Relaxed point defects in Mg2CuGaS4 (Pmn21)

Each is one defect in a periodic cell, named by the atoms that it adds and removes. Nearby atoms may have rearranged, and its site needn't be the most stable one. Unless it was free, the lattice is the bulk crystal's, which may come from another functional.

Mg in place of one S atom (Cu8Ga8Mg17S31, charge +3, atomic moments summing to 0.5 μB), relaxed in r2SCAN+rVV10:
64
Lattice="7.7296 6.6846 -6.3285 7.7296 -6.6846 -6.3285 -7.7296 6.6846 -6.3285" pbc="T T T"
S 7.71 5.676 -16.735
Mg 9.585 4.437 -15.851
Cu 3.833 7.787 -15.759
Mg 5.82 4.61 -15.706
Mg 1.921 2.085 -13.517
S 3.812 7.524 -13.458
S 9.657 4.472 -13.411
S 1.932 11.113 -13.366
S 5.76 4.449 -13.269
S 1.861 4.464 -13.302
Mg 5.81 2.096 -12.653
Cu 7.732 5.591 -12.739
Mg 1.919 8.776 -12.655
Mg 9.635 2.184 -12.608
Ga 3.797 5.424 -12.596
Cu -0.069 5.555 -12.59
S 7.914 5.761 -10.453
S 3.816 -1.126 -10.385
S 7.661 -0.964 -10.385
S 11.582 -1.04 -10.312
S 0.017 5.727 -10.309
S -1.98 2.134 -10.217
S 5.787 2.239 -10.191
S 9.616 2.153 -10.179
S 3.763 5.373 -10.247
S 1.856 8.743 -10.195
S -2.08 8.976 -10.204
Ga 0.067 1.184 -9.604
Mg 6.023 4.67 -9.632
Ga -0.241 7.874 -9.63
Mg 5.781 -2.254 -9.52
Ga 7.718 1.116 -9.454
Mg -1.893 4.467 -9.517
Mg 9.745 4.492 -9.468
Cu 3.896 7.658 -9.529
Mg 9.587 -2.039 -9.417
Cu 4.263 0.797 -9.377
Mg 3.56 3.312 -8.703
Mg 1.832 6.188 -8.729
S -0.007 1.015 -7.279
S 0.041 7.657 -7.304
S 3.776 1.019 -7.188
S 7.681 0.985 -7.197
S 5.644 4.398 -7.185
S -3.791 7.555 -7.176
S 3.765 7.556 -7.202
S 5.754 -2.194 -7.075
S -1.984 4.412 -7.065
S 1.997 4.375 -7.04
Ga 3.832 -1.207 -6.362
Mg -1.978 2.07 -6.406
Cu 7.683 5.447 -6.353
Mg 5.719 -4.522 -6.317
Mg 5.782 2.121 -6.288
Ga -3.881 5.449 -6.34
Cu -0.146 5.577 -6.332
Ga 3.88 5.5 -6.202
Mg 1.803 2.038 -6.11
S 3.908 -1.029 -4.102
S -1.991 2.096 -3.941
S 1.843 2.237 -3.671
Ga -0.115 1.094 -3.159
Cu 3.815 1.047 -3.147
S -0.149 0.901 -0.897

Mg in place of one S atom (Cu8Ga8Mg17S31, charge -1, atomic moments summing to 0.6 μB), loosely relaxed in r2SCAN+rVV10:
64
Lattice="7.7296 6.6846 -6.3285 7.7296 -6.6846 -6.3285 -7.7296 6.6846 -6.3285" pbc="T T T"
S 7.734 5.844 -16.592
Mg 5.923 4.289 -16.071
Mg 9.585 4.545 -15.752
Mg 6.26 6.953 -14.784
S 6.081 4.59 -13.607
S 7.715 1.011 -13.549
S 1.677 4.538 -13.537
S 3.952 7.561 -13.489
S 11.532 0.978 -13.379
S 9.512 4.647 -13.299
S 1.95 11.181 -13.312
Mg 2.007 2.231 -12.914
Mg 5.81 2.287 -12.705
Mg 9.599 2.265 -12.661
Mg 2.013 8.816 -12.655
Ga 3.82 5.264 -12.644
Cu 7.531 6.273 -12.585
Cu -0.026 12.222 -12.555
S 2.478 2.461 -10.583
S 7.719 -0.941 -10.398
S 3.845 -1.06 -10.338
S 11.642 -1.109 -10.338
S 0.012 5.624 -10.311
S 7.692 5.725 -10.3
S 3.908 5.82 -10.295
S -1.943 8.675 -10.299
S 5.91 2.219 -10.233
S 9.679 2.199 -10.197
S 1.874 8.887 -10.187
S -1.859 2.145 -10.112
Mg 9.61 -2.219 -9.592
Cu 3.959 1.089 -9.467
Ga 7.782 1.143 -9.5
Cu 11.57 1.097 -9.49
Mg 2.045 4.582 -9.465
Ga 0.002 7.744 -9.5
Mg 5.833 -2.083 -9.4
Mg -1.937 4.449 -9.399
Mg 5.749 4.545 -9.449
Mg 9.621 4.532 -9.437
Ga 0.829 1.532 -9.261
Cu 3.811 7.884 -9.332
S 3.711 0.974 -7.181
S 7.73 1.072 -7.215
S -3.764 7.605 -7.224
S 7.734 -5.685 -7.126
S 5.696 -2.19 -6.972
S 1.903 4.351 -7.013
S 5.74 4.493 -6.99
S -1.947 4.326 -6.945
Mg 1.462 1.812 -6.432
Mg 5.698 2.116 -6.412
Cu -0.023 5.528 -6.385
Ga 3.781 -1.15 -6.314
Cu 7.605 -1.057 -6.29
Ga -3.818 5.504 -6.293
Ga 3.774 5.493 -6.301
Mg 5.787 -4.545 -6.215
Mg -1.797 1.927 -6.031
S 3.855 -1.111 -4.024
S 1.864 2.112 -3.934
S -1.933 2.25 -3.649
Cu 3.783 1.03 -3.179
Ga -0.024 1.131 -3.062

Mg in place of one Cu atom (Cu7Ga8Mg17S32, charge +1), loosely relaxed in r2SCAN+rVV10:
64
Lattice="7.7296 6.6846 -6.3285 7.7296 -6.6846 -6.3285 -7.7296 6.6846 -6.3285" pbc="T T T"
S 7.732 5.702 -16.687
Mg 5.816 4.517 -15.815
Mg 9.649 4.518 -15.815
Cu 3.869 7.778 -15.816
S 3.891 0.977 -13.523
S 7.733 1.038 -13.517
S 11.574 0.977 -13.523
S 3.856 7.665 -13.513
S 2.035 4.455 -13.413
S 5.804 4.514 -13.371
S 9.66 4.514 -13.371
S 1.957 11.227 -13.375
Cu 0.002 12.298 -12.654
Mg 1.968 2.109 -12.637
Mg 5.793 2.182 -12.645
Mg 9.673 2.182 -12.644
Ga 3.926 5.571 -12.649
Cu 7.732 5.603 -12.646
Mg 1.987 8.922 -12.627
S 3.853 -1.036 -10.381
S 11.613 -1.035 -10.382
S 3.858 5.632 -10.382
S 7.732 -0.986 -10.288
S 0.002 5.693 -10.277
S 7.732 5.699 -10.349
S -1.909 2.17 -10.204
S 1.914 2.171 -10.204
S 5.81 2.177 -10.202
S 9.654 2.177 -10.201
S -1.913 8.855 -10.192
S 1.918 8.855 -10.191
Mg 5.775 -2.207 -9.555
Mg 9.69 -2.207 -9.555
Ga 0.002 1.117 -9.493
Cu 3.864 1.093 -9.487
Ga 7.732 1.155 -9.533
Mg 5.811 4.519 -9.487
Mg 9.654 4.519 -9.487
Cu -3.863 7.766 -9.491
Cu 3.866 7.766 -9.491
Ga 0.003 7.853 -9.456
Mg -1.95 4.48 -9.441
Mg 1.956 4.481 -9.441
S 7.733 -5.622 -7.22
S 0.002 1.041 -7.221
S 3.878 0.979 -7.185
S 7.733 1.159 -7.217
S 5.699 -2.229 -7.084
S -1.939 4.508 -7.008
S 1.944 4.508 -7.009
S 5.777 4.542 -7.046
Mg 7.732 -1.098 -6.376
Mg 5.768 -4.575 -6.31
Ga 3.808 -1.114 -6.319
Mg -1.934 2.161 -6.329
Mg 1.939 2.16 -6.33
Mg 5.748 2.237 -6.299
Ga -3.856 5.565 -6.327
Cu 0.002 5.594 -6.273
Ga 3.86 5.565 -6.328
S 3.878 -1.053 -4.052
S -1.917 2.145 -3.889
S 1.921 2.145 -3.89
Ga 0.003 1.119 -3.17

Ga in place of one S atom (Cu8Ga9Mg16S31, charge +1), relaxed in r2SCAN+rVV10:
64
Lattice="7.7296 6.6846 -6.3285 7.7296 -6.6846 -6.3285 -7.7296 6.6846 -6.3285" pbc="T T T"
S 7.634 5.509 -16.759
Mg 5.733 4.47 -15.761
Mg 9.583 4.484 -15.79
S 11.507 0.94 -13.53
S 7.686 1.042 -13.529
S 3.903 7.647 -13.501
S 3.784 1.024 -13.402
S 9.698 4.521 -13.351
S 1.957 11.191 -13.388
S 5.833 4.562 -13.338
S 1.952 4.422 -13.241
Cu 7.806 5.811 -12.785
Mg 5.767 2.211 -12.651
Ga 3.876 5.537 -12.656
Mg 9.622 2.176 -12.633
Cu 0.022 5.582 -12.626
Mg 1.993 8.864 -12.637
Mg 1.758 2.062 -12.531
S 3.775 -0.999 -10.352
S 3.955 5.653 -10.385
S 7.753 5.738 -10.444
S 11.537 -1.069 -10.294
S 7.695 -0.986 -10.277
S -2.04 2.134 -10.301
S 0.007 5.68 -10.314
S 5.895 2.2 -10.195
S 9.648 2.181 -10.192
S -1.987 8.821 -10.153
S 1.886 8.833 -10.187
Ga 0.016 1.084 -10.148
Mg 5.746 -2.192 -9.513
Cu 11.549 1.074 -9.462
Mg -1.91 4.432 -9.471
Mg 5.873 4.54 -9.477
Mg 9.649 4.531 -9.505
Ga -0.06 7.822 -9.48
Cu 3.862 7.779 -9.507
Mg 9.595 -2.199 -9.378
Ga 7.783 1.12 -9.445
Cu -3.917 7.736 -9.386
Cu 4.27 0.922 -9.288
Ga 2.168 2.198 -9.338
Mg 2.015 5.076 -9.18
S 0.219 1.182 -7.562
S 7.602 -5.692 -7.241
S 7.768 1.038 -7.172
S 5.797 -2.153 -7.063
S 3.914 0.977 -7.058
S 5.707 4.489 -7.053
S -1.967 4.512 -7.018
S 1.9 4.539 -6.854
Mg -1.803 2.115 -6.452
Mg 5.674 -4.488 -6.4
Cu 7.698 5.511 -6.396
Ga 3.891 -1.175 -6.275
Mg 5.858 2.202 -6.257
Ga -3.882 5.563 -6.333
Mg 1.954 2.169 -6.194
Cu -0.068 5.627 -6.241
Ga 3.856 5.562 -6.228
S 3.898 -1.059 -4.005
S -1.933 2.176 -3.97
S 1.893 2.164 -3.79
Ga -0.052 1.124 -3.184

Ga in place of one S atom (Cu8Ga9Mg16S31, charge +3), loosely relaxed in r2SCAN+rVV10:
64
Lattice="7.7296 6.6846 -6.3285 7.7296 -6.6846 -6.3285 -7.7296 6.6846 -6.3285" pbc="T T T"
S 7.794 5.746 -16.669
Mg 9.682 4.457 -15.805
Mg 5.834 4.575 -15.772
Cu 3.858 7.763 -15.781
Mg 2.01 2.109 -13.641
S 3.851 7.548 -13.468
S 9.662 4.458 -13.371
S 1.884 4.474 -13.327
S 5.776 4.467 -13.329
S 1.975 11.148 -13.326
Mg 5.871 2.129 -12.651
Cu 7.731 5.552 -12.653
Mg 1.932 8.792 -12.675
Mg 9.669 2.162 -12.595
Ga 3.82 5.438 -12.624
Cu -0.056 5.549 -12.584
Cu 0.039 12.204 -12.615
S 11.6 -1.056 -10.366
S 7.699 -0.993 -10.399
S 7.737 5.69 -10.367
S 3.844 -0.991 -10.346
S 3.696 5.359 -10.285
S 0.034 5.706 -10.295
S -2.048 8.947 -10.254
S -1.955 2.18 -10.199
S 5.869 2.195 -10.214
S 9.663 2.154 -10.164
S 1.87 8.773 -10.209
Cu 3.892 7.656 -9.561
Ga -0.21 7.875 -9.642
Mg 5.784 -2.186 -9.486
Ga 7.757 1.086 -9.471
Ga 2.465 3.065 -9.503
Mg -1.914 4.537 -9.456
Mg 5.839 4.526 -9.463
Cu -3.868 7.712 -9.483
Mg 9.617 -2.061 -9.443
Ga -0.174 1.077 -9.389
Cu 4.11 1.073 -9.377
Mg 9.661 4.503 -9.444
Mg 1.855 6.239 -8.698
S 0.076 7.642 -7.312
S 7.661 -5.73 -7.19
S 0.013 1.012 -7.156
S 7.712 0.972 -7.209
S 3.793 7.534 -7.216
S -3.716 7.57 -7.183
S 3.798 0.961 -7.146
S 2.029 4.337 -7.133
S 5.761 -2.21 -7.04
S -1.944 4.429 -7.015
S 5.841 4.47 -7.033
Mg 5.783 2.135 -6.375
Cu -0.011 5.521 -6.357
Mg 5.747 -4.541 -6.342
Ga 3.844 -1.198 -6.331
Mg -1.986 2.109 -6.321
Ga 3.944 5.434 -6.278
Ga -3.841 5.488 -6.297
Mg 1.92 2.072 -6.113
S 3.859 -1.067 -4.064
S -1.996 2.133 -3.878
S 1.847 2.193 -3.675
Ga -0.133 1.062 -3.132

Ga in place of one S atom (Cu8Ga9Mg16S31, charge -1), relaxed in r2SCAN+rVV10:
64
Lattice="7.7296 6.6846 -6.3285 7.7296 -6.6846 -6.3285 -7.7296 6.6846 -6.3285" pbc="T T T"
S 7.731 5.64 -16.662
Cu 3.807 7.776 -15.763
Mg 5.767 4.577 -15.724
Mg 9.692 4.573 -15.724
S 3.853 0.974 -13.518
S 11.606 0.973 -13.516
S 7.729 1.166 -13.483
S 1.981 4.437 -13.549
S 3.8 7.674 -13.468
S 1.957 11.201 -13.393
S 5.741 4.598 -13.277
S 9.716 4.598 -13.277
Mg 5.756 2.224 -12.674
Mg 9.703 2.224 -12.675
Mg 1.936 2.177 -12.649
Ga 3.748 5.555 -12.636
Cu 7.729 5.656 -12.589
Mg 1.886 8.877 -12.572
Cu 0 12.25 -12.645
Ga -0.008 5.794 -10.777
S 3.87 -1.009 -10.366
S 11.587 -1.011 -10.366
S 7.73 -0.899 -10.366
S 3.561 5.583 -10.347
S 7.73 5.652 -10.286
S -1.944 2.065 -10.205
S 1.943 2.07 -10.203
S 5.767 2.242 -10.24
S 9.694 2.244 -10.243
S -1.973 8.994 -10.143
S 1.972 8.99 -10.145
Mg 5.82 -2.202 -9.65
Mg 9.638 -2.202 -9.644
Ga 7.731 1.262 -9.559
Ga 0.001 1.069 -9.534
Mg 5.66 4.57 -9.513
Mg 9.801 4.572 -9.514
Cu -3.831 7.733 -9.501
Cu 3.832 7.733 -9.499
Ga -0.001 7.803 -9.496
Cu 3.921 1.093 -9.435
Mg -1.613 4.311 -9.313
Mg 1.612 4.32 -9.316
S 7.728 1.093 -7.313
S 7.729 -5.655 -7.193
S 5.744 -2.249 -7.226
S 0.001 1.067 -7.238
S 3.93 0.988 -7.141
S 5.775 4.515 -7.065
S -1.959 4.485 -6.91
S 1.957 4.487 -6.913
Cu 7.725 -1.179 -6.69
Cu -0.001 5.687 -6.352
Mg 5.794 -4.507 -6.322
Ga 3.98 -1.13 -6.308
Mg -1.965 2.12 -6.306
Mg 1.967 2.122 -6.308
Ga -3.893 5.564 -6.304
Ga 3.893 5.562 -6.305
Mg 5.843 2.192 -6.241
S 4.173 -1.103 -4.02
S -1.917 2.09 -3.875
S 1.918 2.092 -3.877
Ga 0.001 1.085 -3.144

Ga in place of one S atom (Cu8Ga9Mg16S31, charge -3), loosely relaxed in r2SCAN+rVV10:
64
Lattice="7.7296 6.6846 -6.3285 7.7296 -6.6846 -6.3285 -7.7296 6.6846 -6.3285" pbc="T T T"
S 7.669 5.722 -16.654
Mg 5.687 4.665 -15.738
Mg 9.601 4.615 -15.606
S 2.252 4.325 -13.634
S 3.796 0.964 -13.465
S 11.553 1.005 -13.533
S 7.693 1.116 -13.547
S 3.808 7.669 -13.499
S 1.872 11.128 -13.364
S 5.808 4.599 -13.302
S 9.747 4.619 -13.27
Mg 9.614 2.335 -12.775
Mg 5.741 2.214 -12.724
Mg 1.89 2.165 -12.596
Ga 3.858 5.567 -12.623
Cu 7.808 5.583 -12.645
Cu -0.027 12.258 -12.627
Mg 1.863 8.789 -12.534
Ga -0.242 5.865 -10.906
S 11.488 -1.001 -10.451
S 3.774 -0.999 -10.363
S 7.65 -0.938 -10.43
S 3.651 5.609 -10.359
S 5.724 2.216 -10.273
S 9.619 2.18 -10.305
S 7.596 5.686 -10.316
S -1.996 2.149 -10.18
S 1.912 2.14 -10.155
S 1.914 9.047 -10.134
S -2.066 9.084 -10.112
Mg 9.555 -2.197 -9.673
Mg 5.724 -2.182 -9.612
Ga 7.686 1.211 -9.591
Mg 1.505 4.522 -9.609
Ga -0.087 7.805 -9.58
Cu 11.504 1.093 -9.479
Ga -0.056 1.153 -9.5
Mg 5.636 4.522 -9.499
Mg 9.532 4.47 -9.511
Cu -3.887 7.77 -9.469
Cu 3.756 7.777 -9.511
Mg -1.877 4.533 -9.355
Cu 3.897 1.079 -9.34
S 7.743 1.03 -7.349
S 7.701 -5.661 -7.197
S 5.924 -2.301 -7.244
S -0.007 1.076 -7.217
S 1.912 4.459 -7.102
S 5.739 4.546 -7.064
S 4.058 0.92 -7.042
S -2.015 4.487 -6.911
Cu 8.056 -1.422 -6.751
Mg 2.051 2.067 -6.381
Cu -0.002 5.644 -6.413
Ga 3.791 5.574 -6.397
Mg 5.751 -4.491 -6.314
Mg -1.969 2.144 -6.324
Ga -3.967 5.531 -6.304
Mg 5.889 2.236 -6.227
Ga 5.239 -0.686 -5.617
S -1.975 2.119 -3.897
S 1.843 2.121 -3.928
S 3.778 -1.109 -3.811
Ga -0.058 1.111 -3.157

Ga in place of one S atom (Cu8Ga9Mg16S31, charge +2, atomic moments summing to 0.7 μB), relaxed in r2SCAN+rVV10:
64
Lattice="7.7296 6.6846 -6.3285 7.7296 -6.6846 -6.3285 -7.7296 6.6846 -6.3285" pbc="T T T"
S 7.797 5.831 -16.634
Mg 9.641 4.508 -15.81
Mg 5.862 4.664 -15.774
Cu 3.878 7.749 -15.795
Mg 1.977 2.111 -13.625
S 3.993 0.901 -13.493
S 3.834 7.57 -13.487
S 9.66 4.453 -13.365
S 1.887 4.478 -13.332
S 5.759 4.468 -13.338
S 1.965 11.163 -13.324
Mg 5.877 2.134 -12.667
Cu 7.718 5.547 -12.653
Mg 1.931 8.81 -12.661
Mg 9.666 2.149 -12.61
Ga 3.82 5.47 -12.62
Cu -0.055 5.552 -12.603
Cu 0.025 12.21 -12.563
S 11.582 -1.066 -10.385
S 7.709 -1.003 -10.392
S 7.713 5.665 -10.354
S 3.852 -0.995 -10.339
S 3.715 5.432 -10.32
S 0 5.739 -10.314
S -1.963 2.181 -10.191
S 5.936 2.179 -10.236
S 9.686 2.156 -10.178
S 1.858 8.813 -10.2
S -2.042 8.997 -10.23
Cu 3.874 7.674 -9.571
Ga -0.209 7.898 -9.63
Mg 5.787 -2.189 -9.479
Ga 7.798 1.087 -9.48
Ga 0.072 1.326 -9.465
Ga 2.415 2.754 -9.464
Mg -1.923 4.51 -9.473
Mg 5.789 4.501 -9.478
Cu -3.85 7.737 -9.472
Mg 9.622 -2.083 -9.445
Mg 9.648 4.499 -9.443
Cu 4.2 1.045 -9.347
Mg 1.861 6.142 -8.755
S 0.076 7.624 -7.313
S 7.633 -5.731 -7.194
S -0.006 1 -7.155
S 7.718 0.985 -7.213
S 3.78 7.515 -7.223
S 3.813 0.944 -7.117
S 2.001 4.299 -7.128
S 5.754 -2.223 -7.034
S -1.95 4.438 -7.021
S 5.837 4.466 -7.041
Mg 5.786 2.142 -6.353
Cu 0.018 5.484 -6.358
Mg 5.723 -4.556 -6.299
Ga 3.84 -1.213 -6.308
Mg -1.974 2.1 -6.348
Ga 3.917 5.403 -6.298
Ga -3.843 5.492 -6.292
Mg 1.88 2.027 -6.102
S 3.849 -1.053 -4.042
S -2.001 2.149 -3.893
S 1.832 2.175 -3.663
Ga -0.162 1.045 -3.137

Ga in place of one S atom (Cu8Ga9Mg16S31, charge -2, atomic moments summing to 0.5 μB), relaxed in r2SCAN+rVV10:
64
Lattice="7.7296 6.6846 -6.3285 7.7296 -6.6846 -6.3285 -7.7296 6.6846 -6.3285" pbc="T T T"
S 7.713 5.699 -16.665
Mg 5.726 4.676 -15.744
Mg 9.628 4.597 -15.589
S 7.708 1.071 -13.577
S 3.837 1.001 -13.477
S 11.536 0.993 -13.522
S 2.049 4.409 -13.512
S 3.811 7.672 -13.499
S 1.894 11.196 -13.436
S 5.732 4.574 -13.307
S 9.688 4.598 -13.248
Mg 9.603 2.308 -12.755
Mg 5.793 2.199 -12.698
Cu 7.734 5.56 -12.66
Mg 1.92 2.155 -12.59
Ga 3.804 5.568 -12.627
Mg 1.922 8.903 -12.586
Cu -0.009 12.283 -12.636
Ga -0.314 5.815 -10.818
S 3.777 -1.001 -10.391
S 7.684 -0.96 -10.384
S 11.496 -1.025 -10.428
S 3.646 5.62 -10.357
S 9.629 2.166 -10.278
S 7.586 5.698 -10.329
S -1.975 2.093 -10.202
S 5.776 2.201 -10.24
S 1.932 9.038 -10.173
S 1.936 2.132 -10.143
S -2.027 9.094 -10.123
Mg 5.718 -2.188 -9.652
Mg 9.593 -2.235 -9.61
Ga 7.715 1.18 -9.561
Mg 1.568 4.5 -9.56
Mg 9.545 4.493 -9.598
Ga -0.048 7.845 -9.609
Ga -0.02 1.118 -9.5
Cu 11.515 1.07 -9.473
Mg 5.64 4.527 -9.5
Cu -3.846 7.788 -9.471
Cu 3.767 7.778 -9.498
Cu 3.923 1.062 -9.356
Mg -1.959 4.395 -9.343
S 5.772 -2.314 -7.267
S 7.757 1.086 -7.29
S 7.718 -5.636 -7.198
S 0.005 1.057 -7.222
S 4.079 0.929 -7.051
S 1.913 4.437 -7.076
S 5.747 4.584 -7.068
Cu 7.809 -1.235 -6.885
S -1.999 4.48 -6.911
Mg 2.053 2.045 -6.361
Cu 0.013 5.62 -6.379
Ga 3.788 5.569 -6.378
Mg 5.749 -4.516 -6.331
Mg -1.952 2.12 -6.316
Ga -3.951 5.566 -6.332
Mg 5.866 2.3 -6.231
Ga 5.221 -0.672 -5.67
S -1.966 2.115 -3.894
S 1.872 2.103 -3.911
S 3.829 -1.093 -3.845
Ga -0.046 1.112 -3.153

Ga in place of one Cu atom (Cu7Ga9Mg16S32, charge +2), loosely relaxed in r2SCAN+rVV10:
64
Lattice="7.7296 6.6846 -6.3285 7.7296 -6.6846 -6.3285 -7.7296 6.6846 -6.3285" pbc="T T T"
S 7.733 5.693 -16.682
Mg 5.809 4.527 -15.811
Mg 9.657 4.527 -15.812
S 7.733 1.036 -13.56
S 3.875 0.992 -13.511
S 11.59 0.992 -13.511
S 3.857 7.673 -13.522
S 1.895 4.528 -13.37
S 5.753 4.499 -13.363
S 9.71 4.498 -13.364
S 1.947 11.214 -13.375
Ga 0.003 5.612 -12.654
Cu 7.733 5.578 -12.665
Mg 1.934 2.099 -12.628
Mg 5.794 2.163 -12.63
Mg 9.672 2.162 -12.629
Ga 3.92 5.611 -12.619
Mg 2.002 8.921 -12.62
Cu 0.002 12.287 -12.647
S 3.865 -1.042 -10.38
S 11.6 -1.042 -10.38
S 3.851 5.641 -10.367
S 0.002 5.7 -10.367
S 7.732 5.697 -10.368
S 7.732 -0.993 -10.341
S -1.909 2.162 -10.206
S 1.914 2.162 -10.205
S 5.818 2.17 -10.174
S 9.646 2.17 -10.174
S -1.929 8.859 -10.196
S 1.934 8.86 -10.196
Mg 5.798 -2.201 -9.57
Mg 9.667 -2.202 -9.572
Ga 7.732 1.12 -9.563
Ga 0.003 1.106 -9.488
Cu 3.865 1.085 -9.495
Cu 11.598 1.085 -9.495
Mg -1.966 4.457 -9.451
Mg 1.97 4.458 -9.452
Mg 5.819 4.525 -9.487
Mg 9.645 4.526 -9.487
Cu -3.867 7.771 -9.474
Cu 3.872 7.771 -9.474
Ga 0.003 7.913 -9.487
S 7.733 -5.644 -7.233
S 0.003 1.027 -7.218
S 3.878 0.988 -7.194
S 7.732 1.037 -7.174
S 5.84 -2.155 -7.039
S -1.945 4.515 -7.028
S 1.95 4.515 -7.029
S 5.787 4.53 -7.047
Mg 5.802 -4.586 -6.301
Ga 3.813 -1.074 -6.292
Mg -1.925 2.169 -6.328
Mg 1.931 2.169 -6.328
Mg 5.732 2.236 -6.292
Ga -3.866 5.567 -6.331
Cu 0.003 5.589 -6.33
Ga 3.87 5.566 -6.33
S 3.884 -1.043 -4.039
S -1.918 2.153 -3.881
S 1.924 2.151 -3.881
Ga 0.003 1.115 -3.181

Ga in place of one Mg atom (Cu8Ga9Mg15S32, charge -1), relaxed in r2SCAN+rVV10:
64
Lattice="7.7296 6.6846 -6.3285 7.7296 -6.6846 -6.3285 -7.7296 6.6846 -6.3285" pbc="T T T"
S 7.693 5.71 -16.674
Mg 9.63 4.52 -15.851
Mg 5.793 4.502 -15.794
S 11.672 1.032 -13.486
S 7.707 1.094 -13.538
S 1.837 4.724 -13.541
S 3.867 7.711 -13.5
S 5.703 4.471 -13.358
S 9.647 4.502 -13.4
S 1.93 11.151 -13.346
Mg 5.641 2.111 -12.672
Mg 9.689 2.175 -12.671
Ga 3.771 5.569 -12.723
Cu 0.046 12.441 -12.67
Cu 7.666 5.464 -12.557
Mg 1.916 8.829 -12.639
Ga 2.556 2.439 -12.382
S 3.853 -1.064 -10.429
S 7.678 -0.973 -10.375
S 11.607 -1.027 -10.37
S 3.807 5.633 -10.42
S -0.045 5.717 -10.352
S 7.73 5.695 -10.265
S -1.938 2.16 -10.212
S 5.768 2.163 -10.22
S 9.614 2.151 -10.227
S 1.911 8.847 -10.193
S -1.906 8.881 -10.247
S 1.802 2.163 -9.765
Mg 9.634 -2.194 -9.611
Mg 5.784 -2.178 -9.483
Cu 3.843 1.053 -9.483
Ga 7.691 1.128 -9.512
Cu 11.573 1.113 -9.474
Mg -1.936 4.483 -9.458
Mg 5.756 4.515 -9.521
Mg 9.636 4.464 -9.456
Cu 3.861 7.744 -9.47
Ga -0.022 7.822 -9.486
Ga -0.114 1.081 -9.355
Mg 1.874 4.551 -9.446
S -3.713 7.412 -7.462
S 3.9 0.936 -7.164
S 7.68 1.111 -7.235
S 8.054 -5.474 -7.134
S -0.109 0.911 -7.086
S 5.811 4.591 -7.063
S 5.774 -2.194 -7.049
S -1.889 4.39 -7.014
S 1.972 4.597 -7.007
Mg 1.892 2.169 -6.576
Mg 5.762 2.248 -6.35
Ga -3.829 5.468 -6.396
Mg 5.969 -4.539 -6.335
Ga 3.851 -1.185 -6.345
Cu 7.66 -1.021 -6.332
Cu -0.029 5.639 -6.347
Ga 3.902 5.609 -6.313
Mg -1.955 2.115 -6.181
S 3.841 -1.142 -4.088
S 1.925 2.166 -4.048
S -1.871 2.142 -3.758
Cu 3.853 1.062 -3.378
Ga 0.116 1.144 -3.078
